Relaxed structures from a DFT study of the aqueous equilibrium [Mn(H2O)6]²⁺ + C2O4²⁻ ⇌ [Mn(C2O4)(H2O)4] + 2 H2O; ligand, in any protonation state: oxalate

They can include metastable forms and fragments. Learned potentials proposed many of the starting structures.

A dissolved species (2 C, 10 H, 1 Mn and 9 O atoms, sextet), relaxed in B3LYP-D4 in a continuum of water:
22
pbc="F F F"
Mn 0.037 -0.612 -0.181
O 0.92 3.89 2.189
C 0.834 3.051 1.267
O 1.531 3.016 0.208
C -0.225 1.935 1.378
O 0.222 0.743 1.469
O -1.434 2.244 1.295
O -0.694 -2.222 1.177
O -2.023 0.23 -0.495
O 2.05 -1.515 0.061
O 1.008 0.957 -1.397
O -0.342 -1.876 -1.965
H -1.246 -2.913 0.778
H -2.751 -0.381 -0.3
H 2.687 -1.368 -0.656
H -1.265 -2.077 -2.188
H 1.224 1.772 -0.848
H 0.127 -2.725 -2.013
H -2.092 0.954 0.174
H 2.102 -2.463 0.266
H -1.189 -1.914 1.954
H 0.519 1.274 -2.171

A dissolved species (2 C, 6 H, 1 Mn and 7 O atoms, sextet), relaxed in B3LYP-D4 in a continuum of water:
16
pbc="F F F"
Mn 0.088 -0.027 -0.3
O -0.234 1.234 1.375
C -0.937 0.736 2.32
O -1.242 1.307 3.374
C -1.436 -0.737 2.072
O -1.088 -1.246 0.951
O -2.111 -1.3 2.942
O 2.243 -0.068 -0.124
O -0.645 1.419 -1.735
O 0.06 -1.54 -1.885
H 2.793 -0.17 -0.918
H 2.673 0.617 0.414
H -0.531 2.364 -1.545
H -0.436 1.308 -2.677
H 0.654 -1.428 -2.645
H 0.15 -2.47 -1.619

A dissolved species (2 C, 8 H, 1 Mn and 8 O atoms, sextet), relaxed in B3LYP-D4 in a continuum of water:
19
pbc="F F F"
Mn -0.118 -0.362 0.711
O -0.411 1.387 -4.115
C -0.073 0.731 -3.109
O 0.541 -0.378 -3.099
C -0.4 1.309 -1.711
O -1.074 0.548 -0.934
O 0.057 2.426 -1.392
O 0.994 -1.477 -0.744
O 0.745 1.596 1.149
O 0.982 -1.185 2.403
O -1.956 -1.225 1.421
H 0.722 -2.053 2.751
H 0.508 2.171 0.379
H 0.874 -1.09 -1.67
H -2.091 -1.347 2.375
H 1.113 -0.618 3.181
H -2.794 -0.88 1.072
H 1.945 -1.611 -0.612
H 0.436 2.06 1.943

A dissolved species (2 C, 8 H, 1 Mn and 8 O atoms, sextet), relaxed in B3LYP-D4 in a continuum of water:
19
pbc="F F F"
Mn 0.147 -0.168 -0.178
O -1.529 1.171 -0.186
C -1.662 1.917 0.841
O -2.565 2.746 1.023
C -0.558 1.737 1.953
O 0.337 0.864 1.698
O -0.623 2.432 2.978
O 2.096 -1.194 0.191
O 1.322 1.291 -1.411
O -0.982 -1.881 0.766
O -0.285 -1.286 -2.049
H 2.148 -2.133 -0.051
H 2.424 -1.146 1.104
H 0.813 1.909 -1.96
H 2.017 0.941 -1.991
H -1.839 -2.073 0.351
H -1.185 -1.737 1.705
H -0.386 -2.25 -1.984
H 0.312 -1.138 -2.8

A dissolved species (2 C, 8 H, 1 Mn and 8 O atoms, sextet), relaxed in B3LYP-D4 in a continuum of water:
19
pbc="F F F"
Mn 0.2 -0.035 -0.087
O -1.1 0.001 1.617
C -2.17 0.687 1.501
O -3.038 0.83 2.374
C -2.366 1.399 0.108
O -1.43 1.209 -0.738
O -3.385 2.08 -0.078
O -0.734 -1.922 -0.879
O 1.418 1.691 0.682
O 1.258 0.219 -2.03
O 1.769 -1.351 0.795
H -1.216 -2.45 -0.223
H 0.693 0.319 -2.814
H 1.431 1.807 1.645
H 2.656 -0.978 0.922
H -0.152 -2.55 -1.335
H 1.91 -0.459 -2.267
H 1.907 -2.227 0.399
H 2.348 1.731 0.407

A dissolved species (2 C, 10 H, 1 Mn and 9 O atoms, sextet), relaxed in B3LYP-D4 in a continuum of water:
22
pbc="F F F"
Mn -0.201 -0.047 -0.009
O 1.451 0.645 1.314
C 2.552 0.999 0.785
O 3.557 1.407 1.391
C 2.594 0.893 -0.782
O 1.524 0.462 -1.318
O 3.63 1.225 -1.382
O -0.725 -0.611 2.234
O -0.979 0.155 -2.223
O -2.384 -0.849 0.017
O 0.474 -2.173 -0.186
O -1.045 2.013 0.213
H -1.514 -0.193 2.612
H 0.029 -0.177 2.668
H -1.395 -0.615 -2.64
H -0.131 0.27 -2.685
H -2.754 -1.23 -0.794
H -2.573 -1.501 0.711
H -0.211 -2.852 -0.073
H 0.926 -2.398 -1.014
H -2.008 2.104 0.124
H -0.818 2.472 1.037

A dissolved species with 12 outer waters (2 C, 32 H, 1 Mn and 20 O atoms, sextet), relaxed in B3LYP-D4 in a continuum of water:
55
pbc="F F F"
Mn 0.735 -0.08 -0.12
O -0.913 1.348 -0.093
C -0.997 2.121 0.914
O -1.94 2.887 1.173
C 0.215 2.048 1.908
O 1.131 1.229 1.586
O 0.195 2.751 2.933
O 2.586 -1.3 0.303
O 1.769 1.268 -1.613
O -0.401 -1.481 1.187
O 0.263 -1.261 -1.876
H 2.305 -2.24 0.337
H 2.888 -1.061 1.218
H 1.264 1.201 -2.457
H 2.662 0.878 -1.788
H -1.332 -1.628 0.867
H -0.444 -1.246 2.151
H -0.296 -2.07 -1.89
H 0.112 -0.734 -2.694
O -2.48 1.386 -3.798
H -2.798 1.015 -2.935
H -2.987 0.918 -4.479
O 4.122 -0.098 -1.663
H 4.265 -0.664 -2.436
H 3.702 -0.681 -0.989
O -1.038 -3.633 -1.473
H -1.106 -4.345 -2.127
H -0.315 -3.89 -0.856
O -4.453 2.412 0.117
H -3.556 2.646 0.46
H -4.721 3.172 -0.421
O 0.134 0.684 -3.777
H -0.815 0.974 -3.848
H 0.456 0.585 -4.685
O -0.531 -0.928 3.824
H 0.041 -0.24 4.246
H -0.393 -1.73 4.349
O 1.016 -3.659 0.411
H 1.143 -4.361 1.068
H 0.464 -2.968 0.856
O 0.954 1.087 4.988
H 1.904 0.9 4.937
H 0.798 1.777 4.299
O -2.783 -1.998 0.023
H -2.347 -2.614 -0.601
H -2.979 -1.185 -0.499
O 3.113 -0.237 2.74
H 2.753 -0.777 3.46
H 2.394 0.403 2.52
O -3.121 0.431 -1.32
H -2.286 0.773 -0.908
H -3.796 1.023 -0.917
O 1.7 3.824 -0.502
H 1.744 2.935 -0.921
H 2.005 4.434 -1.188

A dissolved species with 12 outer waters (2 C, 34 H, 1 Mn and 21 O atoms, sextet), relaxed in B3LYP-D4 in a continuum of water:
58
pbc="F F F"
Mn 0.22 0.361 0.518
O 2.078 1.332 1.39
C 3.038 1.651 0.622
O 4.072 2.258 0.951
C 2.86 1.205 -0.864
O 1.718 0.729 -1.143
O 3.821 1.33 -1.646
O -0.043 -0.026 2.888
O -1.111 0.463 -1.41
O -1.841 -0.909 0.91
O 1.107 -1.661 0.476
O -0.757 2.312 0.982
H -0.832 0.488 3.179
H 0.702 0.334 3.42
H -1.471 -0.436 -1.606
H -0.769 0.801 -2.271
H -1.978 -1.479 0.113
H -1.684 -1.522 1.643
H 0.817 -2.222 1.231
H 0.959 -2.183 -0.349
H -1.538 2.471 0.4
H -1.14 2.289 1.886
O 4.109 -0.069 -3.989
H 4.19 0.562 -4.719
H 4.011 0.489 -3.177
O 1.502 -0.778 -3.361
H 2.393 -0.69 -3.77
H 1.588 -0.226 -2.537
O -3.954 -3.209 -3.018
H -4.483 -2.525 -3.46
H -4.598 -3.713 -2.495
O -3.015 2.3 -0.642
H -2.461 1.591 -1.046
H -3.523 1.828 0.052
O -0.266 1.238 -3.929
H -0.959 1.015 -4.568
H 0.369 0.483 -3.957
O 0.33 -2.739 2.899
H 0.093 -1.794 3.063
H -0.508 -3.223 2.95
O -2.132 1.701 3.332
H -2.939 1.412 2.843
H -2.432 2.145 4.139
O -1.937 -2.127 -1.489
H -2.653 -2.525 -2.036
H -1.089 -2.568 -1.726
O 4.209 3.28 3.535
H 4.177 2.931 2.613
H 3.577 2.706 4.003
O 2.225 1.114 4.04
H 2.851 0.407 4.261
H 2.319 1.246 3.058
O 0.647 -2.902 -1.935
H 1.029 -2.233 -2.562
H 1.038 -3.757 -2.17
O -3.923 0.735 1.518
H -4.757 0.27 1.68
H -3.259 0.039 1.28
